Relaxed structures: amorphous Si66Y25Al9 oxynitride with 35% N

A learned potential made each cell by melting and quenching, and DFT then relaxed it at 0 K.

A cell of the glass, with its volume free (Al4N22O40Si26Y10), relaxed in r2SCAN+rVV10:
102
Lattice="10.8987 0 0 0 10.8987 0 0 0 10.8987" pbc="T T T"
O 9.16 3.741 0.139
Y 7.165 3.138 0.331
N 3.09 4.639 0.357
Si 10.545 3.385 0.813
N 2.679 9.182 0.793
O 5.681 4.572 1.012
Si 4.405 9.186 0.965
O 7.621 9.642 1.026
Si 6.566 10.851 0.972
O 4.434 2.278 1.25
Si 0.304 6.622 1.168
Si 0.512 1.109 1.336
Si 4.25 3.905 1.297
N 10.882 10.363 1.291
N 0.462 4.816 1.359
O 7.586 1.179 1.543
Si 2.177 5.093 1.71
O 7.2 6.442 1.741
N 9.847 7.485 1.694
O 4.792 7.783 1.708
N 4.964 10.648 1.739
Si 1.571 9.915 1.851
N 2.109 0.69 1.985
Si 3.836 1.017 2.133
N 10.292 2.21 2.121
N 1.764 6.71 2.155
Si 8.548 6.799 2.521
Si 8.699 1.744 2.659
O 7.853 3.197 2.722
N 3.372 4.289 2.795
O 9.036 5.461 3.423
Y 5.663 6.829 3.388
N 1.375 9.259 3.404
Y 9.711 9.452 3.394
Si 1.875 7.603 3.644
O 8.028 7.892 3.652
N 3.778 1.502 3.763
N 8.858 0.729 3.964
Si 3.22 3.132 4.036
Si 8.037 4.227 4.001
O 3.417 7.511 4.184
O 1.701 3.076 4.533
N 6.579 4.88 4.505
Y 0.185 4.69 4.557
Y 1.734 0.396 4.762
N 0.832 6.896 4.793
N 9.132 3.448 5.051
O 5.733 8.01 5.204
Si 9.318 1.715 5.309
O 4.375 3.271 5.299
O 6.214 0.883 5.415
Al 4.607 1.395 5.399
N 9.862 8.897 5.599
O 10.818 1.092 5.677
Si 5.438 4.531 5.669
Al 4.198 7.44 5.777
O 4.437 5.728 5.945
Y 7.73 8.141 5.923
Si 0.331 8.015 5.957
O 1.445 9.45 6.302
O 3.269 0.764 6.363
O 0.143 4.478 6.706
Si 7.093 0.646 6.755
N 8.52 1.563 6.835
O 7.61 10.024 6.95
O 6.113 3.923 7.043
O 3.58 8.166 7.181
O 8.008 6.462 7.319
Y 9.895 10.481 7.342
Y 8.867 3.96 7.455
N 0.811 7.495 7.564
Si 2.117 8.614 7.588
O 2.32 2.936 7.713
O 6.011 0.991 7.915
Si 1.049 3.878 7.929
Al 2.616 1.234 7.961
O 0.99 0.68 8.387
O 10.637 2.945 8.563
Si 5.87 4.154 8.64
O 9.345 8.561 8.558
Si 8.673 7.065 8.678
N 1.559 5.166 8.882
O 9.866 5.93 8.908
Si 0.514 6.486 8.913
O 4.9 5.375 9.041
O 2.115 9.238 9.078
O 3.73 0.8 9.232
O 7.379 4.228 9.194
Si 5.247 1.238 9.288
Si 0.003 1.508 9.405
O 9.685 0.423 9.546
O 5.266 2.885 9.474
Al 3.192 5.426 9.635
O 7.805 7.262 10.003
O 3.38 7.127 10.062
Si 2.24 8.231 10.366
O 6.279 0.823 10.484
N 0.705 7.359 10.47
O 5.286 9.074 10.525
Y 9.373 9.196 10.737
Y 5.845 6.916 10.787
N 0.608 2.144 10.861

A cell of the glass, with its volume free (Al3N21O40Si26Y10), relaxed in r2SCAN+rVV10:
100
Lattice="10.8809 0 0 0 10.8809 0 0 0 10.8809" pbc="T T T"
N 10.524 5.175 0.1
Si 4.361 3.137 0.376
O 9.862 10.61 0.522
O 7.553 3.554 0.585
O 4.976 7.464 0.584
Si 10.322 6.822 0.665
N 2.982 2.302 0.758
O 0.497 2.786 0.792
O 5.551 10.703 0.951
Si 1.961 8.492 1.338
Si 0.175 4.234 1.424
N 0.82 7.212 1.603
O 5.1 3.575 1.73
O 1.283 9.954 1.69
O 8.972 6.662 1.795
Y 7.745 8.652 1.76
Si 6.705 3.487 1.968
Si 10.638 10.5 1.977
Si 4.581 7.463 2.175
O 9.641 4.087 2.261
Si 5.966 0.399 2.436
O 1.352 4.397 2.504
N 3.201 8.348 2.565
O 9.69 9.311 2.718
N 6.729 1.964 2.828
Y 1.772 2.114 2.831
Si 8.701 5.307 2.786
O 4.296 5.955 2.813
N 10.69 1.004 2.893
N 7.103 4.864 2.908
O 6.049 7.62 2.946
O 7.226 10.35 2.883
Y 2.166 6.203 3.422
N 4.696 0.541 3.558
Al 5.84 5.889 3.737
Y 8.776 0.927 3.921
Si 5.585 1.824 4.257
O 9.299 5.688 4.25
Y 9.968 8.193 4.644
Y 3.206 10.012 4.642
O 2.071 1.109 4.756
O 4.855 3.116 4.813
N 8.583 2.999 5.071
O 2.445 4.744 5.058
O 1.07 9.254 5.161
O 7.957 7.794 5.317
O 6.625 1.264 5.428
O 5.457 5.714 5.432
N 0.795 6.753 5.439
Si 9.249 4.491 5.456
O 10.807 4.178 5.722
Si 1.172 5.177 5.921
O 3.245 8.051 5.866
N 8.931 10.111 5.892
Si 1.618 8.058 6.147
Si 7.583 2.346 6.226
Al 5.091 4.116 6.231
Si 1.626 1.083 6.318
Si 7.643 9.031 6.319
O 6.025 9.267 6.33
O 0.044 0.848 6.643
O 8.534 5.306 6.688
Y 5.102 7.393 6.917
O 2.56 10.772 6.91
O 1.944 2.5 7.009
Si 9.549 0.165 7.171
N 6.662 3.409 7.155
O 8.383 1.385 7.356
O 1.454 5.071 7.566
N 3.986 4.128 7.694
O 1.289 8.178 7.746
Si 7.413 4.86 7.804
Si 2.393 3.71 7.933
N 7.845 8.691 8.067
N 6.112 5.814 8.256
N 9.818 10.377 8.786
Si 4.649 5.19 8.869
N 3.626 6.551 9.017
Y 1.938 10.098 8.953
O 8.255 4.358 9.092
Si 6.669 9.279 9.144
Y 7.282 2.215 9.223
O 5.198 8.598 9.192
O 6.333 0.018 9.324
Y 1.313 6.609 9.304
Si 9.113 8.868 9.343
O 1.918 3.52 9.48
O 3.717 0.003 9.765
N 0.99 0.934 9.916
N 9.262 2.074 10.035
Si 10.197 0.713 10.079
Si 4.049 7.751 10.122
N 10.098 7.761 10.138
O 4.571 4.426 10.309
Si 5.068 0.418 10.38
O 7.713 9.025 10.436
O 5.368 2.024 10.453
Al 9.112 3.832 10.53
Si 1.67 2.297 10.581
N 2.529 8.382 10.574

A cell of the glass, with its volume free (Al4N22O40Si26Y10), relaxed in r2SCAN+rVV10:
102
Lattice="10.7741 0 0 0 10.7741 0 0 0 10.7741" pbc="T T T"
N 7.813 1.793 0
O 3.54 4.24 0.095
O 5.182 0.57 0.238
Si 3.528 0.771 0.174
Si 9.791 5.374 0.312
N 2.741 10.058 0.312
Si 6.806 0.382 0.388
N 6.099 6.257 0.392
Si 3.701 8.614 0.369
Si 1.22 7.239 0.481
Al 0.863 10.048 0.56
N 2.874 7.155 0.723
Y 8.849 8.781 0.82
O 0.481 5.854 0.885
N 2.664 1.955 1.142
O 4.995 8.655 1.437
Al 8.993 1.268 1.483
O 0.356 3.242 1.522
Si 3.615 3.45 1.53
N 8.893 4.654 1.542
N 0.398 8.446 1.489
N 0.073 0.609 1.645
Si 5.953 7.343 1.686
N 7.753 10.714 1.758
Si 1.179 1.881 1.98
N 5.108 2.868 2.119
Y 6.656 4.519 2.059
O 7.317 8.036 2.28
Si 9.853 3.759 2.551
N 2.765 4.284 2.717
O 5.42 6.286 2.807
O 9.167 2.278 2.894
Si 0.992 8.377 3.148
N 2.602 8.727 3.222
N 4.476 0.205 3.271
Y 3.273 6.365 3.418
Si 4.824 1.827 3.475
O 1.365 2.085 3.647
Y 6.646 9.983 3.563
O 0.978 6.814 3.667
O 10.332 4.305 3.951
Si 3.561 9.801 4.018
Si 2.468 3.424 4.134
O 7.375 4.187 4.125
O 0.019 9.25 4.18
Y 10.341 0.737 4.287
O 6.29 1.704 4.273
O 3.77 2.524 4.524
O 4.867 8.818 4.548
Al 0.174 5.701 4.736
N 8.478 10.112 5.028
Si 7.136 2.867 5.08
N 1.965 4.553 5.271
O 4.714 6.257 5.302
N 9.326 6.804 5.277
Al 9.572 8.659 5.434
O 8.446 1.948 5.473
O 2.77 10.138 5.465
Y 7.031 5.728 5.83
Si 4.939 7.749 5.787
Si 8.488 0.482 6.277
N 6.542 3.612 6.428
O 6.422 7.926 6.384
O 0.527 5.904 6.678
N 10.135 0.668 6.824
Si 1.492 4.542 6.889
Si 9.845 6.665 6.894
O 3.87 8.235 6.933
Si 2.958 9.606 6.981
O 0.365 3.328 7.085
O 1.99 1.311 7.162
O 4.138 2.649 7.246
N 10.045 8.252 7.409
O 7.513 0.12 7.517
Si 0.46 1.741 7.52
O 8.877 5.426 7.453
Si 5.433 3.555 7.65
O 4.067 10.66 7.68
Si 3.426 1.394 7.902
O 1.676 9.355 7.897
O 5.163 5.073 8.105
O 2.293 4.682 8.296
O 8.595 2.767 8.43
Y 6.109 9.098 8.361
Si 9.062 4.347 8.678
Si 0.343 8.723 8.688
O 7.11 7.295 8.839
Y 9.138 0.516 9.041
O 5.921 2.621 8.967
O 0.327 1.746 9.151
O 3.239 1.573 9.503
Si 7.354 2.943 9.594
N 7.63 4.612 9.649
Y 3.981 6.017 9.616
O 0.955 7.477 9.616
N 10.336 4.595 9.681
O 4.435 8.332 9.68
N 10.449 9.73 9.907
Si 7.302 6.245 10.013
Y 1.471 3.491 10.051
O 7.31 9.983 10.088
O 8.832 6.719 10.668

A cell of the glass, with its volume free (Al3N21O40Si26Y10), relaxed in r2SCAN+rVV10:
100
Lattice="10.871 0 0 0 10.871 0 0 0 10.871" pbc="T T T"
Si 9.929 5.292 0.117
O 8.603 0.724 0.615
N 4.861 4.998 0.695
O 8.522 5.975 0.688
Si 5.47 3.41 0.881
O 4.763 7.608 1.048
O 2.01 10.5 1.092
N 0.227 4.673 1.2
O 1.098 7.701 1.248
Si 5.265 9.23 1.16
Si 1.003 0.89 1.258
O 7.1 3.469 1.335
O 1.626 2.351 1.367
O 6.801 9.163 1.677
Si 4.961 6.191 1.872
O 4.61 2.672 2.064
O 10.681 0.35 2.224
Si 8.973 0.852 2.181
Si 8.136 6.19 2.269
N 4.475 10.222 2.257
O 6.492 6.237 2.534
Si 2.849 10.173 2.481
N 9.332 2.581 2.596
Si 10.332 4.02 2.608
Al 1.956 7.146 2.7
O 8.568 7.751 2.717
O 7.333 1.279 2.758
Si 7.677 2.951 2.832
Y 2.698 3.62 2.802
N 3.556 6.12 2.991
O 8.791 10.215 3.042
Y 10.659 8.935 3.064
Si 7.577 9.083 3.082
N 9.167 5.213 3.189
O 2.16 8.872 3.201
O 2.211 0.555 3.391
Y 5.33 1.235 3.595
O 0.508 6.904 3.634
O 0.641 3.649 3.707
N 6.755 3.489 4.055
Al 9.894 6.293 4.547
N 6.74 9.139 4.522
N 3.339 2.578 4.711
Si 3.88 6.291 4.691
Si 2.747 1.045 4.874
O 9.641 8.097 4.983
O 4.105 7.842 5.147
O 3.923 10.821 5.092
Si 6.677 4.568 5.294
N 5.155 5.425 5.343
O 2.554 5.698 5.46
O 6.429 0.967 5.671
O 10.768 5.291 5.708
N 7.861 5.796 5.747
Y 0.204 2.949 5.823
Si 6.817 10.173 5.856
O 1.574 0.769 6.011
Al 4.039 9.374 6.04
Y 6.067 7.36 6.234
Si 9.511 8.851 6.423
Si 1.301 5.453 6.534
N 8.41 10.162 6.502
O 6.461 3.554 6.635
Y 3.793 3.855 6.573
O 0.065 9.598 6.607
O 9.686 1.748 6.855
N 5.65 9.534 6.949
Si 6.242 1.993 7.025
Si 1.38 10.373 7.08
N 1.59 3.953 7.241
N 2.653 9.292 7.219
Si 8.295 6.114 7.357
Si 8.741 0.643 7.525
N 1.144 6.817 7.554
N 9.253 7.611 7.563
N 4.672 1.912 7.734
O 9.52 5.256 8.035
O 3.97 7.105 7.964
Si 2.502 7.794 8.069
N 7.29 1.284 8.158
O 6.894 6.349 8.199
Si 10.458 6.618 8.315
O 1.118 0.136 8.538
O 4.492 4.425 8.677
Y 5.348 10.794 8.812
O 9.41 0.096 8.925
Si 4.438 2.854 9.2
Y 5.164 6.233 9.578
Si 10.821 10.722 9.62
O 2.175 7.998 9.678
O 2.964 2.605 9.789
N 10.718 6.545 10.004
Y 1.034 3.263 10.182
O 9.571 3.892 10.166
Y 7.982 2.303 10.25
N 5.663 2.514 10.318
O 10.853 9.273 10.326
O 5.253 9.57 10.461
O 0.276 1.094 10.636
Si 0.808 7.865 10.563

A cell of the glass, with its volume free (Al4N21O40Si26Y9), relaxed in r2SCAN+rVV10:
100
Lattice="10.8454 0 0 0 10.8454 0 0 0 10.8454" pbc="T T T"
Si 0.226 7.446 0.083
N 6.816 7.824 0.356
O 2.636 10.297 0.388
Si 6.082 0.717 0.647
O 10.427 3.341 0.567
O 2.775 5.198 0.698
O 4.198 7.513 0.682
N 9.597 7.179 0.925
N 1.625 7.679 1.049
Si 1.491 9.366 1.063
O 6.218 2.272 1.209
O 3.207 1.786 1.26
Si 2.972 6.675 1.284
O 9.261 0.173 1.555
Y 4.107 3.796 1.582
O 5.687 10.653 1.975
Si 10.449 3.669 2.141
O 9.412 4.891 2.399
Si 9.613 6.544 2.531
Y 6.476 8.409 2.511
O 1.319 10.098 2.535
Y 3.635 0.091 2.848
Si 6.532 2.626 2.796
Si 9.095 0.941 2.936
O 6.689 4.237 3.044
N 3.009 6.281 3.032
N 10.192 2.248 3.088
N 1.101 3.975 3.095
O 0.298 6.57 3.154
O 4.11 8.762 3.177
N 7.584 1.465 3.367
N 4.983 2.261 3.478
Si 1.54 5.61 3.528
N 5.616 6.659 3.584
N 8.599 7.369 3.57
Si 4.115 7.312 3.912
Al 0.593 10.459 4.118
O 9.649 10.627 4.087
Si 0.546 2.705 4.204
Al 6.17 0.608 4.268
Si 6.249 5.303 4.304
O 6.872 9.818 4.565
N 1.298 1.273 4.816
O 4.54 10.838 4.757
Si 4.956 2.78 5.123
O 5.083 4.422 5.152
O 1.639 5.549 5.187
Si 8.611 6.828 5.191
Al 8.475 9.803 5.237
O 0.914 9.295 5.335
N 7.418 5.651 5.46
O 10.78 3.516 5.577
O 3.92 7.544 5.569
N 6.244 1.89 5.747
O 3.528 2.455 5.801
Si 0.31 5.077 6.049
O 8.651 8.282 6.093
Si 2.405 1.378 6.183
N 9.869 6.096 6.197
Y 4.693 9.571 6.397
O 8.454 0.252 6.462
Si 1.479 9.618 6.845
N 2.771 10.7 6.828
Si 7.185 1.236 6.918
Y 8.123 4.496 7.214
Y 3.069 6.267 7.184
O 1.605 2.309 7.366
Y 10.239 1.535 7.453
O 1.112 5.149 7.476
O 1.793 8.129 7.469
O 8.12 2.34 7.635
O 0.104 10.161 7.645
O 6.167 0.201 7.762
Y 10.271 7.88 7.762
N 3.672 4.057 8.287
O 6.41 4.449 8.548
Si 2.424 3.017 8.695
N 9.904 3.998 8.682
O 4.657 6.465 8.883
Si 0.409 4.97 9.012
O 5.232 9.068 8.985
Si 4.847 4.818 9.179
Si 5.852 10.55 9.326
O 8.899 8.26 9.432
O 2.483 1.61 9.523
N 0.334 6.552 9.524
O 9.915 1.483 9.602
O 1.435 3.885 9.637
Si 9.569 3.03 10.05
O 8.028 5.761 9.978
Si 7.021 4.476 10.164
Al 5.286 7.674 10.179
N 4.817 0.676 10.292
Y 9.246 10.396 10.414
N 7.14 10.843 10.377
O 7.998 3.223 10.464
Si 8.255 7.274 10.627
Si 3.234 0.91 10.736
N 5.451 4.581 10.773
O 0.257 9.212 10.792

A cell of the glass, with its volume free (Al3N21O38Si25Y10), relaxed in r2SCAN+rVV10:
97
Lattice="10.661 0 0 0 10.661 0 0 0 10.661" pbc="T T T"
Y 0.963 5.814 0.055
N 8.88 6.183 0.074
O 3.208 5.945 0.217
O 7.482 8.617 0.158
O 4.576 8.072 0.428
Y 5.7 9.862 0.561
O 2.135 2.25 0.833
O 10.53 8.997 0.824
Y 4.152 4.103 0.968
O 2.01 7.768 1.036
Si 3.677 7.112 1.368
Si 9.281 2.476 1.509
O 9.275 4.147 1.642
N 6.369 3.827 1.728
Si 9.132 5.822 1.741
O 1.784 4.417 1.87
O 5.008 6.017 1.874
Si 0.655 8.048 1.904
O 5.298 1.275 2.041
N 0.022 6.458 2.129
N 8.04 1.544 2.224
N 10.649 1.835 2.219
Si 1.398 2.795 2.291
Si 6.553 2.292 2.477
Si 6.296 5.322 2.635
O 3.352 10.065 2.606
N 7.844 6.08 2.828
O 3.413 7.489 2.973
Al 3.926 0.935 3.141
O 2.698 2.211 3.179
Al 1.306 5.331 3.45
N 1.032 8.682 3.491
Si 2.765 8.88 3.53
Y 9.466 0.487 3.654
O 6.189 8.176 3.749
O 0.733 3.695 3.921
Al 7.782 7.476 4.039
O 6.321 2.511 4.059
O 5.738 5.094 4.129
O 9.262 8.433 4.087
O 2.893 5.093 4.313
O 0.258 6.247 4.721
Si 0.03 7.893 4.73
N 4.268 1.005 5.017
Si 4.366 5.208 5.008
O 3.09 9.192 5.066
O 9.586 2.106 5.173
Y 2.298 2.692 5.321
Si 5.717 7.906 5.314
Si 5.418 2.269 5.365
Y 9.846 4.296 5.536
O 4.521 6.776 5.535
N 4.421 3.62 5.815
N 7.304 7.319 5.868
Si 4.11 10.165 5.912
N 5.562 9.361 6.133
O 8.953 10.527 6.184
N 0.968 0.783 6.305
O 0.131 8.253 6.324
Si 9.957 1.111 6.45
O 6.644 1.9 6.406
N 1.037 3.954 6.864
O 8.575 5.187 7.03
Si 7.343 6.195 7.14
O 5.873 5.627 7.407
Y 7.454 9.347 7.422
N 3.336 10.317 7.439
Si 1.723 0.124 7.723
N 9.771 2.088 7.924
Si 6.705 1.694 8.029
Si 1.649 5.129 8.017
O 3.243 5.433 8.011
Si 0.276 8.022 7.959
Si 0.653 2.821 8.129
Y 4.835 3.865 8.094
O 5.124 1.329 8.228
N 0.828 6.52 8.447
O 6.9 3.166 8.646
O 7.352 7.128 8.608
N 1.028 9.471 8.639
N 1.732 1.577 8.676
Si 4.422 10.56 8.732
N 7.659 0.574 8.797
O 5.518 9.326 8.869
N 9.514 8.43 8.996
Y 4.747 6.919 9.111
Si 9.04 1.364 9.313
N 1.218 3.92 9.399
O 3.786 3.062 9.8
Si 2.275 2.542 9.936
Si 8.325 7.579 9.938
Si 10.505 9.533 9.907
O 5.514 5.101 9.976
O 10.017 0.375 10.132
O 3.983 0.149 10.24
Y 7.495 4.377 10.31
O 8.926 2.535 10.498
